Relaxed structures from a DFT study of rutile TiO2; (100) film clamped to the lattice of RhO2

They can include metastable forms, forms that only their symmetry keeps from distorting, and reference structures, such as a clean host or a free molecule. Many lattices were held, and may come from another functional. Learned potentials proposed many of the starting structures, and made any amorphous part.

A crystal, started in the rutile structure (TiO2), loosely relaxed in PBEsol while clamped as a (100) film:
{"group": "C2", "cell": {"a": 8.935, "b": 12.318, "c": 6.383, "beta": 134.38}, "sites": [["O", "4c", 0.0541, 0.998, 0.3093], ["O", "4c", 0.0543, 0.2467, 0.307], ["O", "4c", 0.0556, 0.4968, 0.3075], ["O", "4c", 0.0565, 0.7476, 0.3117], ["O", "4c", 0.2453, 0.6236, 0.1902], ["O", "4c", 0.2461, 0.8724, 0.1931], ["O", "4c", 0.2461, 0.372, 0.1897], ["O", "4c", 0.248, 0.1209, 0.1935], ["Ti", "4c", 0.2313, 0.3702, 0.476], ["Ti", "4c", 0.2347, 0.7422, 0.9768], ["Ti", "4c", 0.2413, 0.12, 0.5035], ["Ti", "4c", 0.2451, 0.9919, 0.0087]]}

A crystal, started in the rutile structure (TiO2), relaxed in r2SCAN+rVV10 while clamped as a (100) film:
{"group": "Pnn2", "cell": {"a": 4.472, "b": 4.565, "c": 3.085}, "sites": [["O", "4c", 0.2001, 0.3073, 0.5117], ["Ti", "2b", 0, 0.5, 0.9668]]}

A crystal, started in the rutile structure (TiO2), relaxed in LDA while clamped as a (100) film:
{"group": "Pnn2", "cell": {"a": 4.428, "b": 4.532, "c": 3.061}, "sites": [["O", "4c", 0.2009, 0.308, 0.5112], ["Ti", "2b", 0, 0.5, 0.968]]}
